Relaxed point defects in Zn2Ti3O8 (P4332)

Each is one defect in a periodic cell, named by the atoms that it adds and removes. Nearby atoms may have rearranged, and its site needn't be the most stable one. Unless it was free, the lattice is the bulk crystal's, which may come from another functional.

O in place of one Ti atom (O65Ti23Zn16, charge -1, atomic moments summing to 0.9 μB), loosely relaxed in r2SCAN:
104
Lattice="8.3754 8.3754 0 8.3754 0 -8.3754 0 8.3754 -8.3754" pbc="T T T"
Zn 14.616 14.709 -14.692
Zn 10.539 10.554 -14.618
Ti 7.394 9.406 -13.726
O 13.485 13.476 -13.713
Ti 13.679 11.618 -13.577
O 9.298 9.5 -13.527
O 11.669 11.674 -13.517
Ti 11.529 13.679 -13.491
O 7.238 7.467 -13.439
Zn 8.444 12.499 -12.482
Ti 9.561 9.471 -11.657
O 13.484 11.395 -11.701
O 11.394 13.491 -11.651
Ti 7.401 7.282 -11.571
O 7.492 9.324 -11.644
O 11.395 9.526 -11.608
O 9.602 11.33 -11.477
O 7.511 5.418 -11.376
O 5.404 7.469 -11.364
O 9.294 7.586 -11.253
Ti 11.584 11.528 -11.296
Zn 6.262 10.372 -10.56
Zn 14.681 10.443 -10.534
Zn 10.43 6.252 -10.42
Zn 10.397 14.579 -10.413
O 7.466 3.3 -9.551
O 11.74 11.6 -9.583
O 7.202 7.233 -9.537
Ti 5.116 7.33 -9.534
Ti 13.535 7.297 -9.532
O 7.096 11.682 -9.511
Ti 7.261 5.149 -9.429
Ti 7.253 13.398 -9.446
Ti 9.423 3.049 -9.337
O 9.302 5.103 -9.283
O 5.422 5.402 -9.306
O 3.273 7.207 -9.285
O 11.664 7.224 -9.273
O 5.3 9.267 -9.276
O 13.755 9.295 -9.278
O 9.235 13.572 -9.253
O 9.443 9.696 -9.185
O 9.396 11.01 -8.908
Zn 12.543 4.244 -8.355
Zn 4.208 4.276 -8.281
Zn 8.274 8.264 -8.304
O 9.442 11.352 -7.586
O 9.532 3.274 -7.486
O 7.486 5.381 -7.467
O 5.078 7.454 -7.457
O 13.498 7.469 -7.459
Ti 13.621 9.521 -7.461
O 1.175 7.229 -7.418
O 9.591 7.187 -7.425
Ti 5.222 9.55 -7.43
O 7.456 13.704 -7.442
Ti 9.291 13.718 -7.392
Ti 3.065 7.437 -7.319
Ti 11.452 7.396 -7.332
O 7.211 0.927 -7.188
O 5.167 2.99 -7.174
Ti 9.337 5.23 -7.218
O 2.985 5.362 -7.235
O 11.384 5.362 -7.199
O 3.259 9.276 -7.215
O 7.161 9.318 -7.173
O 11.69 9.259 -7.216
O 5.092 11.367 -7.203
Zn 6.225 6.333 -6.321
Zn 10.573 10.411 -6.188
O 1.179 4.967 -5.498
O 5.394 1.17 -5.361
O 5.07 5.084 -5.378
O 9.559 5.108 -5.382
O 3.224 7.157 -5.378
O 11.652 7.169 -5.376
O 5.347 9.547 -5.378
Ti 7.396 9.426 -5.309
Ti 5.355 3.255 -5.24
Ti 3.067 5.29 -5.191
O 7.197 2.996 -5.117
O 3.274 3.255 -5.141
O 7.194 7.47 -5.083
O 9.258 9.522 -5.104
O 7.175 11.365 -5.132
Zn 4.246 0.028 -4.239
Zn 0.035 4.141 -4.174
Zn 4.226 8.4 -4.246
O 2.987 1.182 -3.293
O 5.049 3.023 -3.31
O 2.96 5.091 -3.328
O 7.463 9.29 -3.276
Ti 7.313 7.21 -3.217
Ti 3.208 3.143 -3.063
Ti 9.511 9.312 -3.146
O 1.166 3.001 -3.016
O 7.445 5.369 -3.033
O 5.359 7.429 -3.012
O 9.284 7.475 -3.024
O 0.937 1.198 -1.188
O 3.002 3.267 -1.212
O 7.174 7.235 -1.211
O 5.354 5.422 -0.93
Zn 8.314 8.327 -0.088

O in place of one Ti atom (O65Ti23Zn16, charge -3, atomic moments summing to 0.9 μB), loosely relaxed in r2SCAN:
104
Lattice="8.3754 8.3754 0 8.3754 0 -8.3754 0 8.3754 -8.3754" pbc="T T T"
Zn 14.559 14.71 -14.739
Zn 10.522 10.531 -14.603
Ti 7.469 9.415 -13.727
O 13.475 13.475 -13.726
O 9.255 9.488 -13.619
Ti 13.689 11.618 -13.569
O 7.157 7.465 -13.512
O 11.673 11.681 -13.549
Ti 11.518 13.677 -13.506
Zn 8.456 12.483 -12.485
Ti 7.413 7.203 -11.678
O 7.465 9.253 -11.694
O 11.416 9.537 -11.651
O 13.474 11.401 -11.715
O 11.366 13.493 -11.678
O 9.266 7.368 -11.629
O 9.595 11.306 -11.525
O 7.408 5.338 -11.407
O 5.344 7.437 -11.393
Ti 9.543 9.378 -11.412
Ti 11.517 11.485 -11.313
Zn 6.32 10.342 -10.592
Zn 10.385 6.318 -10.457
Zn 14.664 10.457 -10.535
Zn 10.413 14.563 -10.391
O 9.443 9.147 -9.707
O 7.47 3.295 -9.551
O 7.207 7.187 -9.609
Ti 5.147 7.33 -9.574
O 11.667 11.614 -9.599
O 7.088 11.698 -9.556
Ti 7.23 5.159 -9.451
Ti 13.531 7.307 -9.528
Ti 7.295 13.393 -9.433
Ti 9.423 3.079 -9.343
O 9.288 5.125 -9.315
O 5.397 5.39 -9.296
O 3.291 7.217 -9.291
O 11.663 7.198 -9.291
O 5.335 9.264 -9.301
O 13.733 9.304 -9.285
O 9.254 13.598 -9.199
Zn 12.557 4.258 -8.353
Zn 8.339 8.379 -8.423
Zn 4.131 4.275 -8.294
O 9.153 10.938 -8.12
O 9.543 3.289 -7.501
O 7.477 5.368 -7.48
O 5.105 7.468 -7.471
O 13.465 7.491 -7.478
Ti 13.612 9.547 -7.451
Ti 5.242 9.553 -7.452
O 9.561 7.191 -7.417
O 1.212 7.302 -7.419
Ti 11.413 7.424 -7.351
O 7.454 13.716 -7.423
Ti 3.094 7.455 -7.334
Ti 9.286 13.769 -7.325
O 7.167 0.955 -7.216
O 5.134 3.022 -7.186
Ti 9.327 5.253 -7.236
O 3.011 5.422 -7.197
O 11.376 5.374 -7.22
O 3.298 9.309 -7.235
O 7.176 9.267 -7.18
O 11.654 9.274 -7.218
O 5.131 11.374 -7.22
O 9.626 11.738 -7.159
Zn 6.235 6.342 -6.331
Zn 10.62 10.416 -6.096
O 5.342 1.21 -5.391
O 5.101 5.1 -5.36
O 9.546 5.117 -5.401
O 1.198 5.175 -5.389
O 3.289 7.204 -5.383
O 11.637 7.174 -5.397
O 5.375 9.559 -5.394
Ti 7.411 9.415 -5.328
Ti 5.355 3.255 -5.245
O 7.197 11.365 -5.151
O 7.191 3.012 -5.12
O 3.285 3.318 -5.091
Ti 3.094 5.361 -5.144
O 7.203 7.467 -5.07
O 9.269 9.493 -5.092
Zn 4.247 0.043 -4.271
Zn 0.058 4.151 -4.198
Zn 4.253 8.441 -4.239
O 2.991 1.2 -3.298
O 5.072 3.016 -3.301
O 3.032 5.123 -3.28
O 7.468 9.303 -3.274
Ti 7.328 7.224 -3.197
Ti 3.242 3.176 -3.053
Ti 9.52 9.324 -3.134
O 1.186 3.024 -3.028
O 7.488 5.386 -3.022
O 5.376 7.434 -3.011
O 9.304 7.488 -3.001
O 0.949 1.222 -1.188
O 3.011 3.277 -1.203
O 7.187 7.252 -1.202
O 5.384 5.438 -0.91
Zn 8.313 8.365 -0.069

O in place of one Ti atom (O65Ti23Zn16, charge +1, atomic moments summing to 0.8 μB), loosely relaxed in r2SCAN:
104
Lattice="8.3754 8.3754 0 8.3754 0 -8.3754 0 8.3754 -8.3754" pbc="T T T"
Zn 10.526 10.55 -14.655
Zn 14.594 14.705 -14.684
Ti 7.354 9.396 -13.759
O 13.466 13.475 -13.694
O 9.291 9.474 -13.572
Ti 13.689 11.626 -13.572
O 11.645 11.654 -13.492
Ti 11.508 13.712 -13.5
O 7.218 7.469 -13.449
Zn 8.433 12.488 -12.49
O 7.505 9.317 -11.659
Ti 9.541 9.385 -11.742
O 11.385 9.522 -11.653
O 11.352 13.46 -11.663
Ti 7.37 7.262 -11.583
O 13.42 11.389 -11.64
O 9.589 11.289 -11.474
Ti 11.523 11.497 -11.463
O 7.49 5.413 -11.381
O 5.394 7.475 -11.371
O 9.292 7.558 -11.295
Zn 6.291 10.367 -10.585
Zn 14.689 10.424 -10.538
Zn 10.416 6.238 -10.427
Zn 10.414 14.594 -10.413
O 7.458 3.291 -9.563
O 11.65 11.585 -9.565
O 7.19 7.224 -9.55
Ti 5.117 7.341 -9.536
Ti 13.526 7.284 -9.541
O 7.191 11.659 -9.497
Ti 7.243 5.133 -9.433
Ti 7.319 13.551 -9.42
Ti 9.42 3.057 -9.347
O 9.285 5.101 -9.291
O 5.396 5.397 -9.318
O 3.276 7.219 -9.281
O 11.675 7.178 -9.287
O 5.329 9.292 -9.281
O 13.724 9.268 -9.307
O 9.25 13.572 -9.232
O 9.455 9.712 -9.069
O 9.397 11.007 -8.845
Zn 4.191 4.296 -8.281
Zn 12.53 4.253 -8.338
Zn 8.214 8.205 -8.25
O 9.519 3.276 -7.492
O 7.474 5.383 -7.477
O 5.094 7.474 -7.461
O 13.49 7.456 -7.477
Ti 13.602 9.52 -7.484
O 9.44 11.383 -7.536
O 1.187 7.244 -7.405
O 9.591 7.175 -7.439
Ti 5.235 9.571 -7.435
O 7.47 13.743 -7.441
Ti 11.446 7.392 -7.344
Ti 3.099 7.459 -7.314
Ti 9.315 13.76 -7.317
O 7.192 0.926 -7.214
O 5.14 2.99 -7.2
Ti 9.32 5.216 -7.225
O 2.985 5.37 -7.226
O 11.379 5.359 -7.185
O 3.276 9.294 -7.224
O 11.678 9.255 -7.234
O 7.167 9.351 -7.166
O 5.11 11.395 -7.176
Zn 6.225 6.331 -6.324
Zn 10.597 10.389 -6.15
O 1.186 5.004 -5.468
O 5.381 1.172 -5.382
O 5.083 5.086 -5.377
O 9.549 5.102 -5.383
O 3.246 7.163 -5.381
O 11.639 7.182 -5.379
O 5.35 9.569 -5.37
Ti 7.401 9.445 -5.298
Ti 5.352 3.256 -5.248
Ti 3.101 5.298 -5.166
O 7.195 2.986 -5.128
O 3.286 3.26 -5.13
O 7.202 7.477 -5.099
O 9.256 9.53 -5.092
O 7.166 11.382 -5.08
Zn 4.242 0.038 -4.243
Zn 4.259 8.392 -4.247
Zn 0.055 4.148 -4.149
O 2.997 1.188 -3.287
O 5.08 3.025 -3.304
O 2.985 5.094 -3.318
Ti 7.334 7.214 -3.255
O 7.46 9.276 -3.273
Ti 9.526 9.314 -3.136
O 1.187 3.004 -3.012
Ti 3.231 3.145 -3.046
O 7.485 5.377 -3.008
O 5.378 7.405 -3.013
O 9.292 7.473 -3.026
O 0.942 1.201 -1.191
O 3.008 3.275 -1.202
O 7.196 7.206 -1.198
O 5.418 5.359 -0.926
Zn 8.331 8.344 -0.083

Zn in place of one O atom (O63Ti24Zn17, charge +4), relaxed in r2SCAN:
104
Lattice="8.3754 8.3754 0 8.3754 0 -8.3754 0 8.3754 -8.3754" pbc="T T T"
Zn 10.181 10.218 -14.886
Zn 14.535 14.72 -14.686
Ti 7.37 9.427 -13.668
O 13.363 13.425 -13.705
Ti 13.933 11.628 -13.576
Ti 11.526 13.963 -13.511
O 7.154 7.468 -13.438
O 9.247 9.556 -13.429
Zn 12.631 8.486 -12.565
Zn 8.501 4.223 -12.465
Zn 8.457 12.517 -12.468
O 13.387 11.415 -11.759
O 11.365 9.667 -11.695
O 11.398 13.394 -11.697
Ti 7.331 7.254 -11.607
O 7.465 9.294 -11.612
Ti 9.519 9.345 -11.488
O 9.284 7.502 -11.38
O 7.447 5.4 -11.34
O 5.363 7.462 -11.328
O 9.59 11.424 -11.285
Ti 11.57 11.554 -11.168
Zn 14.651 10.438 -10.575
Zn 6.333 10.434 -10.5
Zn 10.401 6.287 -10.384
Zn 10.417 14.579 -10.408
O 7.438 3.288 -9.56
O 7.175 7.205 -9.518
Ti 5.181 7.266 -9.495
Ti 13.511 7.36 -9.511
O 9.313 9.58 -9.529
O 7.432 11.667 -9.469
Ti 9.329 3.113 -9.365
Ti 7.234 5.163 -9.398
Zn 3.159 9.444 -9.413
O 11.399 11.614 -9.404
Ti 7.202 13.534 -9.387
O 9.291 5.104 -9.274
O 5.36 5.371 -9.29
O 3.271 7.315 -9.306
O 11.646 7.286 -9.286
O 5.244 9.347 -9.26
O 13.744 9.322 -9.276
Ti 9.33 11.417 -9.223
O 9.278 13.487 -9.235
Zn 8.35 8.321 -8.419
Zn 12.495 4.273 -8.271
Zn 4.182 4.255 -8.216
O 9.542 3.304 -7.498
O 13.448 7.513 -7.451
O 7.491 5.36 -7.45
O 1.211 7.239 -7.413
O 9.56 7.199 -7.415
O 5.107 7.504 -7.439
Ti 11.397 7.534 -7.386
Ti 5.302 9.542 -7.357
Ti 13.637 9.559 -7.429
O 9.497 11.697 -7.398
O 7.445 13.765 -7.424
O 3.255 9.301 -7.318
O 7.218 0.949 -7.152
Ti 9.337 5.245 -7.183
O 3.024 5.413 -7.16
Ti 3.061 7.353 -7.244
O 7.207 9.347 -7.198
O 11.663 9.354 -7.225
Ti 9.279 13.655 -7.191
O 5.174 3.027 -7.141
O 11.399 5.448 -7.129
O 5.03 11.379 -7.084
Zn 6.246 6.339 -6.315
Zn 10.554 10.583 -6.219
O 5.375 1.231 -5.343
O 9.641 5.046 -5.349
O 5.097 5.136 -5.321
O 1.222 5.195 -5.345
O 3.273 7.245 -5.341
O 11.592 7.351 -5.316
Ti 7.492 9.354 -5.343
O 5.436 9.599 -5.339
Ti 5.377 3.291 -5.204
O 7.201 3.024 -5.068
Ti 3.156 5.377 -5.082
O 7.255 7.481 -5.087
O 9.339 9.524 -5.093
O 7.32 11.425 -5.133
O 3.277 3.324 -5.042
Zn 4.281 0.147 -4.169
O 7.504 9.327 -3.278
O 5.097 3.06 -3.239
O 3.049 5.152 -3.221
Ti 7.334 7.213 -3.202
Ti 9.49 9.329 -3.192
O 3.024 1.196 -3.095
O 1.205 3.026 -2.978
Ti 3.271 3.256 -3.044
O 7.453 5.385 -2.975
O 5.394 7.482 -2.986
O 9.302 7.491 -3.002
O 7.191 7.205 -1.179
O 1.043 1.194 -1.117
O 3.043 3.177 -1.14
O 5.36 5.403 -0.895
Zn 8.307 8.324 -0.045

Zn in place of one O atom (O63Ti24Zn17, charge +3, atomic moments summing to 0.5 μB), loosely relaxed in r2SCAN:
104
Lattice="8.3754 8.3754 0 8.3754 0 -8.3754 0 8.3754 -8.3754" pbc="T T T"
Zn 10.566 10.552 -14.661
Zn 14.598 14.711 -14.72
Ti 7.217 9.471 -13.702
O 13.473 13.48 -13.725
Zn 9.429 7.375 -13.608
Ti 13.725 11.632 -13.609
O 7.361 7.455 -13.503
O 11.638 11.647 -13.474
Ti 11.513 13.713 -13.517
Zn 8.439 12.514 -12.499
O 7.567 9.31 -11.703
O 11.326 9.549 -11.676
O 13.457 11.391 -11.661
O 11.383 13.457 -11.667
Ti 7.278 7.199 -11.569
O 9.341 7.451 -11.541
O 7.444 5.388 -11.399
O 5.39 7.462 -11.411
O 9.536 11.324 -11.372
Ti 11.623 11.513 -11.447
Ti 9.525 9.344 -11.269
Zn 14.719 10.423 -10.55
Zn 6.358 10.439 -10.533
Zn 10.411 14.603 -10.463
Zn 10.427 6.208 -10.412
O 7.218 7.225 -9.601
Ti 13.501 7.318 -9.55
O 11.368 11.65 -9.575
O 7.458 3.283 -9.55
Ti 5.147 7.353 -9.534
O 7.501 11.668 -9.54
Ti 7.236 5.107 -9.407
O 9.35 9.549 -9.448
Ti 7.203 13.52 -9.437
Ti 9.422 3.037 -9.33
O 9.275 5.099 -9.294
O 5.386 5.41 -9.316
O 3.272 7.234 -9.321
O 11.653 7.216 -9.295
O 5.382 9.283 -9.293
O 13.716 9.3 -9.316
Ti 9.448 11.479 -9.292
O 9.312 13.486 -9.259
Zn 4.152 4.251 -8.337
Zn 12.505 4.26 -8.323
Zn 8.296 8.297 -8.348
O 9.522 3.266 -7.469
O 7.468 5.363 -7.483
O 5.082 7.459 -7.478
O 13.484 7.489 -7.479
Ti 13.591 9.521 -7.507
O 7.487 13.735 -7.465
O 9.569 7.186 -7.434
Ti 3.099 7.42 -7.429
Ti 5.243 9.56 -7.427
O 9.543 11.667 -7.431
O 1.167 7.244 -7.315
Ti 11.411 7.429 -7.337
Ti 9.316 13.565 -7.257
O 7.193 0.945 -7.167
O 5.121 3.003 -7.171
Ti 9.326 5.228 -7.22
O 3.007 5.395 -7.192
O 11.368 5.375 -7.192
O 3.271 9.263 -7.217
O 7.176 9.323 -7.182
O 11.668 9.286 -7.223
O 5.102 11.387 -7.195
Zn 6.275 6.372 -6.352
Zn 10.548 10.497 -6.218
O 9.551 5.106 -5.38
O 11.623 7.183 -5.382
O 5.368 9.573 -5.389
O 5.365 1.154 -5.341
Ti 5.33 3.309 -5.252
O 5.124 5.147 -5.338
O 1.161 5.263 -5.345
O 3.134 7.223 -5.341
Ti 7.44 9.437 -5.329
O 7.206 2.99 -5.135
O 3.299 3.314 -5.121
Ti 3.204 5.314 -5.121
O 7.222 7.481 -5.096
O 9.285 9.555 -5.099
O 7.19 11.399 -5.117
Zn 4.25 8.446 -4.248
Zn 12.537 8.408 -4.224
Zn 0.07 4.128 -4.135
O 2.998 1.202 -3.251
O 5.109 3.024 -3.309
O 3.045 5.105 -3.296
Ti 7.334 7.231 -3.253
O 7.473 9.287 -3.288
Ti 9.512 9.326 -3.138
O 1.204 3.019 -3.002
Ti 3.256 3.129 -3.013
O 7.46 5.377 -2.999
O 5.371 7.446 -3.014
O 9.288 7.48 -3.03
O 0.923 1.191 -1.183
O 3.011 3.26 -1.184
O 7.188 7.187 -1.188
O 5.372 5.368 -0.946
Zn 8.308 8.331 -0.057

Ti in place of one O atom (O63Ti25Zn16, charge +2, atomic moments summing to 1.7 μB), loosely relaxed in r2SCAN:
104
Lattice="8.3754 8.3754 0 8.3754 0 -8.3754 0 8.3754 -8.3754" pbc="T T T"
Zn 14.592 14.706 -14.723
Zn 10.265 10.321 -14.376
Ti 7.44 9.51 -13.745
O 13.48 13.473 -13.73
Ti 9.425 7.452 -13.635
Ti 13.7 11.626 -13.612
O 7.411 7.404 -13.509
O 11.643 11.645 -13.464
Ti 11.514 13.697 -13.523
Zn 8.44 12.564 -12.498
O 7.527 9.315 -11.71
O 11.367 9.573 -11.654
O 11.409 13.476 -11.661
Ti 7.278 7.221 -11.554
O 9.337 7.432 -11.578
O 13.479 11.408 -11.646
O 7.446 5.394 -11.388
O 5.384 7.457 -11.42
Ti 9.534 9.42 -11.438
O 9.547 11.38 -11.373
Ti 11.651 11.54 -11.432
Zn 6.347 10.425 -10.531
Zn 14.72 10.415 -10.525
Zn 10.398 14.597 -10.467
Zn 10.421 6.215 -10.413
O 7.219 7.227 -9.595
Ti 5.16 7.349 -9.555
O 11.363 11.65 -9.563
O 7.472 3.275 -9.533
Ti 13.493 7.329 -9.534
O 9.309 9.548 -9.527
O 7.489 11.668 -9.544
Ti 7.244 5.096 -9.411
Ti 7.203 13.52 -9.428
Ti 9.453 3.02 -9.281
O 9.288 5.084 -9.291
O 5.389 5.408 -9.311
O 3.274 7.237 -9.331
O 11.649 7.214 -9.293
O 5.366 9.27 -9.285
O 13.715 9.291 -9.297
Ti 9.435 11.425 -9.305
O 9.308 13.492 -9.255
Zn 8.319 8.325 -8.368
Zn 12.499 4.246 -8.315
Zn 4.145 4.252 -8.331
O 7.481 5.357 -7.486
O 5.072 7.447 -7.469
Ti 3.132 7.45 -7.453
O 13.482 7.477 -7.473
Ti 13.617 9.52 -7.461
O 7.488 13.744 -7.467
O 9.563 3.254 -7.447
O 9.568 7.184 -7.442
Ti 5.207 9.571 -7.416
O 9.53 11.659 -7.433
O 1.168 7.274 -7.282
Ti 11.405 7.429 -7.326
Ti 9.324 13.559 -7.27
O 7.202 0.952 -7.214
O 5.113 3.003 -7.186
Ti 9.341 5.204 -7.219
O 2.992 5.4 -7.187
O 11.373 5.375 -7.195
O 3.257 9.278 -7.198
O 7.164 9.308 -7.183
O 11.668 9.279 -7.21
O 5.133 11.394 -7.202
Zn 6.278 6.34 -6.349
Zn 10.536 10.487 -6.228
O 5.409 1.186 -5.366
O 5.109 5.125 -5.352
O 9.562 5.136 -5.374
O 11.639 7.176 -5.38
O 5.356 9.567 -5.389
O 1.133 5.329 -5.323
O 3.064 7.242 -5.332
Ti 7.43 9.437 -5.339
Ti 5.374 3.221 -5.247
O 7.213 3.084 -5.14
O 3.25 3.32 -5.123
Ti 3.241 5.264 -5.133
O 7.202 7.475 -5.095
O 9.274 9.543 -5.109
O 7.182 11.39 -5.114
Zn 4.214 0.069 -4.281
Zn 4.25 8.446 -4.24
Zn 0.059 4.126 -4.131
O 2.999 1.194 -3.283
O 5.094 3.01 -3.309
O 3.048 5.108 -3.295
Ti 7.324 7.244 -3.25
O 7.467 9.288 -3.284
Ti 9.521 9.328 -3.151
O 1.201 3.01 -3.006
Ti 3.238 3.136 -3.028
O 7.45 5.393 -2.989
O 5.358 7.443 -3.009
O 9.281 7.479 -3.033
O 0.951 1.18 -1.19
O 3.021 3.253 -1.192
O 7.185 7.19 -1.188
O 5.37 5.368 -0.933
Zn 8.308 8.338 -0.084

Ti in place of one O atom (O63Ti25Zn16, charge +4), loosely relaxed in r2SCAN:
104
Lattice="8.3754 8.3754 0 8.3754 0 -8.3754 0 8.3754 -8.3754" pbc="T T T"
Zn 14.596 14.704 -14.735
Zn 10.299 10.337 -14.399
Ti 7.341 9.542 -13.738
O 13.483 13.479 -13.731
Ti 9.438 7.266 -13.606
Ti 13.703 11.629 -13.621
O 7.477 7.446 -13.54
O 11.639 11.638 -13.465
Ti 11.519 13.702 -13.527
Zn 8.449 12.571 -12.495
O 9.385 7.455 -11.663
O 7.53 9.3 -11.706
O 11.353 9.567 -11.653
O 13.482 11.409 -11.65
O 11.406 13.468 -11.665
Ti 7.236 7.253 -11.543
O 7.458 5.432 -11.404
O 5.373 7.452 -11.427
Ti 9.539 9.421 -11.386
O 9.536 11.351 -11.385
Ti 11.665 11.543 -11.44
Zn 6.335 10.432 -10.519
Zn 14.727 10.419 -10.535
Zn 10.409 14.607 -10.491
Zn 10.445 6.203 -10.408
O 7.222 7.249 -9.617
O 7.508 11.665 -9.552
O 11.351 11.655 -9.564
O 7.473 3.286 -9.548
Ti 5.135 7.347 -9.539
Ti 13.494 7.329 -9.538
O 9.328 9.534 -9.52
Ti 7.253 5.103 -9.417
Ti 7.182 13.52 -9.441
Ti 9.444 3.02 -9.278
O 9.29 5.089 -9.298
O 5.391 5.421 -9.31
O 3.25 7.249 -9.32
O 11.652 7.222 -9.295
O 5.358 9.263 -9.286
O 13.723 9.301 -9.301
Ti 9.438 11.411 -9.313
O 9.327 13.499 -9.251
Zn 8.309 8.312 -8.35
Zn 12.496 4.246 -8.308
Zn 4.151 4.252 -8.335
O 7.484 5.363 -7.5
O 5.051 7.442 -7.461
Ti 3.12 7.467 -7.455
O 13.497 7.493 -7.473
Ti 13.598 9.517 -7.485
O 7.5 13.729 -7.461
O 9.557 3.249 -7.442
O 9.571 7.188 -7.44
Ti 5.217 9.577 -7.414
O 9.524 11.641 -7.429
Ti 11.402 7.425 -7.329
Ti 9.321 13.499 -7.342
O 7.217 0.968 -7.184
O 5.117 3.006 -7.159
Ti 9.345 5.205 -7.219
O 2.983 5.402 -7.167
O 11.373 5.381 -7.195
O 1.138 7.28 -7.199
O 3.246 9.275 -7.191
O 7.159 9.308 -7.187
O 11.68 9.286 -7.209
O 5.132 11.394 -7.205
Zn 6.308 6.37 -6.371
Zn 10.541 10.467 -6.218
O 9.56 5.128 -5.378
O 11.633 7.179 -5.382
O 5.353 9.564 -5.393
O 5.427 1.164 -5.335
O 5.148 5.142 -5.335
O 1.091 5.358 -5.32
O 3.012 7.247 -5.3
Ti 7.433 9.439 -5.34
O 7.239 3.036 -5.157
Ti 5.362 3.254 -5.241
O 3.277 3.333 -5.146
Ti 3.297 5.245 -5.144
O 7.211 7.479 -5.095
O 9.275 9.549 -5.104
O 7.181 11.392 -5.125
Zn 12.547 8.437 -4.265
Zn 4.26 8.458 -4.227
Zn 0.015 4.098 -4.091
O 2.999 1.211 -3.275
O 5.1 3.019 -3.326
O 3.04 5.115 -3.323
Ti 7.327 7.243 -3.257
O 7.471 9.287 -3.287
Ti 9.512 9.326 -3.144
O 1.208 3.019 -3.006
Ti 3.23 3.131 -3.008
O 7.449 5.384 -2.989
O 5.363 7.442 -3.009
O 9.281 7.481 -3.036
O 0.941 1.179 -1.182
O 3.023 3.255 -1.188
O 7.189 7.178 -1.18
O 5.364 5.366 -0.936
Zn 8.298 8.338 -0.075

Ti in place of one O atom (O63Ti25Zn16, charge +6), loosely relaxed in r2SCAN:
104
Lattice="8.3754 8.3754 0 8.3754 0 -8.3754 0 8.3754 -8.3754" pbc="T T T"
Zn 10.91 10.845 -14.971
Zn 14.575 14.695 -14.775
Ti 7.116 9.455 -13.706
O 13.488 13.498 -13.723
Ti 9.417 7.071 -13.569
Ti 13.727 11.651 -13.6
O 7.497 7.449 -13.531
O 11.654 11.682 -13.455
Ti 11.517 13.744 -13.514
Zn 8.455 12.518 -12.505
Zn 16.735 12.424 -12.423
O 9.38 7.435 -11.655
O 7.625 9.297 -11.738
O 11.275 9.544 -11.737
O 13.453 11.388 -11.662
O 11.389 13.45 -11.661
Ti 7.231 7.214 -11.506
O 7.428 5.415 -11.414
O 5.376 7.471 -11.424
Ti 11.63 11.528 -11.445
O 9.513 11.289 -11.348
Ti 9.536 9.354 -11.186
Zn 14.712 10.413 -10.559
Zn 6.356 10.45 -10.519
Zn 10.42 14.615 -10.5
Zn 10.46 6.168 -10.388
O 7.441 3.292 -9.571
O 7.227 7.255 -9.611
Ti 13.498 7.333 -9.571
O 11.359 11.648 -9.571
Ti 5.107 7.355 -9.539
O 7.524 11.66 -9.53
Ti 7.184 13.521 -9.463
Ti 7.23 5.108 -9.397
O 9.399 9.517 -9.394
Ti 9.39 3.036 -9.341
O 9.246 5.117 -9.307
O 5.37 5.444 -9.313
O 3.231 7.248 -9.296
O 11.651 7.225 -9.305
O 5.386 9.266 -9.293
O 13.703 9.305 -9.332
Ti 9.449 11.447 -9.295
O 9.343 13.495 -9.258
Zn 16.655 8.341 -8.432
Zn 4.154 4.255 -8.337
Zn 12.518 4.301 -8.35
Zn 8.293 8.283 -8.305
O 9.488 3.291 -7.482
O 7.456 5.362 -7.492
O 5.051 7.45 -7.455
O 13.484 7.506 -7.49
Ti 13.558 9.538 -7.535
O 7.503 13.729 -7.47
O 9.571 7.185 -7.422
Ti 3.115 7.432 -7.426
Ti 5.282 9.557 -7.422
O 9.534 11.655 -7.417
Ti 9.319 13.498 -7.377
Ti 11.412 7.431 -7.347
O 5.132 3.018 -7.156
Ti 9.316 5.249 -7.207
O 2.982 5.407 -7.154
O 11.369 5.373 -7.188
O 3.265 9.241 -7.212
O 7.176 9.336 -7.184
O 11.664 9.297 -7.245
O 5.023 11.378 -7.19
O 7.186 0.939 -7.144
O 1.113 7.28 -7.129
Zn 6.309 6.393 -6.362
Zn 10.549 10.469 -6.205
O 9.557 5.12 -5.374
O 11.62 7.201 -5.392
O 5.366 9.567 -5.396
O 5.324 1.159 -5.335
O 5.173 5.161 -5.313
O 1.099 5.269 -5.292
O 2.973 7.227 -5.272
Ti 7.448 9.435 -5.314
Ti 5.378 3.296 -5.246
O 7.234 2.952 -5.138
O 3.304 3.33 -5.14
Ti 3.326 5.231 -5.116
O 7.239 7.485 -5.102
O 9.288 9.559 -5.084
O 7.185 11.395 -5.137
Zn 12.484 8.41 -4.21
Zn 4.255 8.465 -4.237
O 5.119 3.015 -3.322
O 3.061 5.106 -3.307
Ti 7.338 7.226 -3.264
O 7.475 9.286 -3.289
O 2.996 1.214 -3.224
Ti 9.508 9.316 -3.128
O 1.215 3.024 -2.99
Ti 3.26 3.12 -2.978
O 7.47 5.366 -2.999
O 5.371 7.441 -3.032
O 9.287 7.478 -3.037
O 0.913 1.189 -1.168
O 3.003 3.265 -1.165
O 7.193 7.177 -1.187
O 5.373 5.373 -0.974
